Relaxed surfaces of MgSc6N7 (R-3)

Miller indices refer to the conventional cell with roughly a = 8.4 Å, c = 7.8 Å. A slab's termination, or an adsorbate's site, needn't be the most stable one. Unless it was free, the lattice is the bulk crystal's, which may come from another functional.

A (3-2-12) slab (4 Mg, 28 N and 24 Sc atoms), relaxed in RPBE:
56
Lattice="7.1755 0 0 -1.4315 10.043 0 0 0 21.7936" pbc="T T F"
N 5.022 0.734 7.535
N 0.726 2.155 7.529
N 3.583 3.575 7.464
N 6.432 4.958 7.536
N 2.203 6.427 7.53
N 4.967 7.918 7.515
Sc 2.85 8.589 7.541
N 0.741 9.379 7.52
Sc -1.425 10.009 7.538
Sc 2.868 1.445 7.565
Sc 5.73 2.875 7.566
Sc 1.441 4.325 7.552
Sc 4.321 5.744 7.55
Mg -0.004 7.172 7.59
N 1.401 4.324 9.723
N 4.337 5.773 9.729
N 2.867 8.613 9.729
N 5.744 10.027 9.69
Sc 5.029 0.724 9.782
N 2.852 1.401 9.753
Sc 0.726 2.151 9.78
N 5.773 2.845 9.756
Mg 3.588 3.59 9.752
Sc 6.45 5.029 9.759
Sc 2.147 6.442 9.761
N -0.008 7.184 9.824
Sc 5.04 7.893 9.769
Sc 0.703 9.319 9.77
N 4.99 0.741 12.037
Sc 2.862 1.435 12.014
N 0.736 2.185 12.04
Sc 5.734 2.862 12.012
Sc 1.453 4.31 12.023
Sc 4.292 5.736 12.024
N 2.164 6.445 11.97
Sc 0.009 7.187 12.033
Sc 2.882 8.6 12.034
Mg 5.743 10.039 12.042
N 3.588 3.602 12.104
N -0.711 5.016 12.064
N 4.995 7.856 12.065
N 0.755 9.305 12.07
Sc 5.033 0.711 14.228
Sc 0.719 2.141 14.229
Mg 2.16 6.457 14.204
Sc 5.01 7.885 14.244
Sc 0.715 9.304 14.241
N 0.005 0.011 14.33
N 2.862 1.431 14.265
N 5.742 2.852 14.259
Sc 3.581 3.62 14.255
N 1.415 4.25 14.273
Sc -0.693 5.04 14.253
N 4.365 5.711 14.278
N -0.047 7.203 14.264
N 2.9 8.671 14.258

A (3-2-12) slab with H added as an adsorbate (1 H, 4 Mg, 28 N and 24 Sc atoms), relaxed in RPBE with the first 28 atoms held:
57
Lattice="7.1755 0 0 -1.4315 10.043 0 0 0 21.7936" pbc="T T F"
N 3.583 3.575 6.214
N 5.022 0.734 6.285
Sc 2.868 1.445 6.315
N 0.726 2.155 6.279
Sc 5.73 2.875 6.316
Sc 1.441 4.325 6.302
N 6.432 4.958 6.286
Sc 4.321 5.744 6.3
N 2.203 6.427 6.28
Mg -0.004 7.172 6.34
N 4.967 7.918 6.265
Sc 2.85 8.589 6.291
N 0.741 9.379 6.27
Sc -1.425 10.009 6.288
N 5.744 10.027 8.44
Sc 5.029 0.724 8.532
N 2.852 1.401 8.503
Sc 0.726 2.151 8.53
N 5.773 2.845 8.506
Mg 3.588 3.59 8.502
N 1.401 4.324 8.473
Sc 6.45 5.029 8.509
N 4.337 5.773 8.479
Sc 2.147 6.442 8.511
Sc 5.04 7.893 8.519
N 2.867 8.613 8.479
Sc 0.703 9.319 8.52
N -0.008 7.184 8.574
N 2.165 6.442 10.716
Mg 5.743 10.035 10.709
N 5.013 0.731 10.813
Sc 2.857 1.44 10.766
N 0.732 2.158 10.816
Sc 5.735 2.867 10.766
N 3.588 3.603 10.848
Sc 1.457 4.321 10.764
N -0.71 5.014 10.81
Sc 4.288 5.728 10.762
Sc 0.007 7.182 10.787
N 4.998 7.878 10.836
Sc 2.885 8.592 10.787
N 0.731 9.312 10.845
Sc 4.969 0.739 12.969
N 2.876 1.436 13.017
Sc 0.745 2.209 12.97
N 5.742 2.865 13.009
Sc 3.59 3.631 12.998
N 1.42 4.257 13.021
Sc -0.694 5.038 12.996
N 4.358 5.716 13.023
Mg 2.146 6.435 12.951
N -0.047 7.19 13.014
Sc 4.983 7.811 12.985
N 2.885 8.663 13.008
Sc 0.776 9.264 12.985
N 0.005 0.011 13.317
H 0 -0.001 14.358

A (3-2-12) slab with Cl added as an adsorbate (1 Cl, 4 Mg, 28 N and 24 Sc atoms), relaxed in RPBE with the first 28 atoms held:
57
Lattice="7.1755 0 0 -1.4315 10.043 0 0 0 21.7936" pbc="T T F"
N 3.583 3.575 6.214
N 5.022 0.734 6.285
Sc 2.868 1.445 6.315
N 0.726 2.155 6.279
Sc 5.73 2.875 6.316
Sc 1.441 4.325 6.302
N 6.432 4.958 6.286
Sc 4.321 5.744 6.3
N 2.203 6.427 6.28
Mg -0.004 7.172 6.34
N 4.967 7.918 6.265
Sc 2.85 8.589 6.291
N 0.741 9.379 6.27
Sc -1.425 10.009 6.288
N 5.744 10.027 8.44
Sc 5.029 0.724 8.532
N 2.852 1.401 8.503
Sc 0.726 2.151 8.53
N 5.773 2.845 8.506
Mg 3.588 3.59 8.502
N 1.401 4.324 8.473
Sc 6.45 5.029 8.509
N 4.337 5.773 8.479
Sc 2.147 6.442 8.511
Sc 5.04 7.893 8.519
N 2.867 8.613 8.479
Sc 0.703 9.319 8.52
N -0.008 7.184 8.574
N 2.165 6.441 10.716
Mg 5.742 10.037 10.673
N 5.015 0.73 10.816
Sc 2.854 1.437 10.774
N 0.732 2.156 10.819
Sc 5.737 2.864 10.773
N 3.589 3.603 10.847
Sc 1.457 4.322 10.765
N -0.71 5.014 10.809
Sc 4.289 5.726 10.762
Sc 0.005 7.185 10.792
N 4.998 7.88 10.839
Sc 2.888 8.594 10.794
N 0.727 9.313 10.85
Sc 4.956 0.746 12.988
N 2.878 1.435 13.015
Sc 0.75 2.224 12.988
N 5.744 2.866 13.006
Sc 3.594 3.632 13
N 1.422 4.259 13.018
Sc -0.693 5.038 12.997
N 4.358 5.715 13.019
Mg 2.145 6.431 12.952
N -0.048 7.188 13.013
Sc 4.977 7.796 13.003
N 2.885 8.661 13.007
Sc 0.79 9.252 13.004
N 0.007 0.005 13.237
Cl 7.154 0.043 15.074

A (3-2-12) slab with Cl added as an adsorbate (1 Cl, 4 Mg, 28 N and 24 Sc atoms), relaxed in RPBE with the first 28 atoms held:
57
Lattice="7.1755 0 0 -1.4315 10.043 0 0 0 21.7936" pbc="T T F"
N 3.583 3.575 6.214
N 5.022 0.734 6.285
Sc 2.868 1.445 6.315
N 0.726 2.155 6.279
Sc 5.73 2.875 6.316
Sc 1.441 4.325 6.302
N 6.432 4.958 6.286
Sc 4.321 5.744 6.3
N 2.203 6.427 6.28
Mg -0.004 7.172 6.34
N 4.967 7.918 6.265
Sc 2.85 8.589 6.291
N 0.741 9.379 6.27
Sc -1.425 10.009 6.288
N 5.744 10.027 8.44
Sc 5.029 0.724 8.532
N 2.852 1.401 8.503
Sc 0.726 2.151 8.53
N 5.773 2.845 8.506
Mg 3.588 3.59 8.502
N 1.401 4.324 8.473
Sc 6.45 5.029 8.509
N 4.337 5.773 8.479
Sc 2.147 6.442 8.511
Sc 5.04 7.893 8.519
N 2.867 8.613 8.479
Sc 0.703 9.319 8.52
N -0.008 7.184 8.574
Sc 5.736 2.873 10.748
N 2.167 6.469 10.728
Sc 2.882 8.606 10.716
Mg 7.165 0 10.788
N 4.988 0.716 10.802
Sc 2.864 1.437 10.767
N 0.736 2.186 10.781
N 3.586 3.601 10.843
Sc 1.452 4.301 10.762
N -0.712 5.01 10.806
Sc 4.289 5.737 10.776
Sc 0.023 7.182 10.782
N 4.975 7.864 10.827
N 0.773 9.298 10.829
Mg 2.117 6.37 12.946
Sc 5.064 0.788 12.982
N 2.858 1.427 13
Sc 0.729 2.157 12.965
N 5.738 2.842 12.998
Sc 3.576 3.617 12.994
N 1.413 4.25 13.009
Sc -0.703 5.019 12.991
N 4.363 5.701 13.018
N -0.053 7.191 13.007
Sc 5.084 7.836 12.992
Sc 0.622 9.351 12.987
N 7.173 0.004 13.063
N 2.855 8.571 13.144
Cl 2.926 8.842 14.944

A (3-2-12) slab with Cl added as an adsorbate (1 Cl, 4 Mg, 28 N and 24 Sc atoms), relaxed in RPBE with the first 28 atoms held:
57
Lattice="7.1755 0 0 -1.4315 10.043 0 0 0 21.7936" pbc="T T F"
N 3.583 3.575 6.214
N 5.022 0.734 6.285
Sc 2.868 1.445 6.315
N 0.726 2.155 6.279
Sc 5.73 2.875 6.316
Sc 1.441 4.325 6.302
N 6.432 4.958 6.286
Sc 4.321 5.744 6.3
N 2.203 6.427 6.28
Mg -0.004 7.172 6.34
N 4.967 7.918 6.265
Sc 2.85 8.589 6.291
N 0.741 9.379 6.27
Sc -1.425 10.009 6.288
N 5.744 10.027 8.44
Sc 5.029 0.724 8.532
N 2.852 1.401 8.503
Sc 0.726 2.151 8.53
N 5.773 2.845 8.506
Mg 3.588 3.59 8.502
N 1.401 4.324 8.473
Sc 6.45 5.029 8.509
N 4.337 5.773 8.479
Sc 2.147 6.442 8.511
Sc 5.04 7.893 8.519
N 2.867 8.613 8.479
Sc 0.703 9.319 8.52
N -0.008 7.184 8.574
N 2.162 6.444 10.72
Mg 0 0.002 10.796
N 4.989 0.742 10.789
Sc 2.869 1.458 10.78
N 0.745 2.187 10.787
Sc 5.716 2.869 10.782
N 3.589 3.599 10.811
Sc 1.472 4.299 10.793
N 6.457 5.019 10.813
Sc 4.288 5.713 10.793
Sc 0.006 7.183 10.788
N 4.995 7.858 10.81
Sc 2.883 8.604 10.788
N 0.755 9.297 10.814
Sc 5.03 0.717 13.003
N 2.845 1.391 12.978
Sc 0.716 2.141 12.997
N 5.776 2.839 12.973
N 1.394 4.262 12.994
Sc -0.686 5.035 13.028
N 4.369 5.736 12.997
Mg 2.158 6.46 12.972
N -0.049 7.201 13.007
Sc 5.004 7.88 13.001
N 2.901 8.673 13
Sc 0.714 9.309 12.996
N 0 0.008 13.07
Sc 3.573 3.638 13.273
Cl 3.639 3.515 15.707
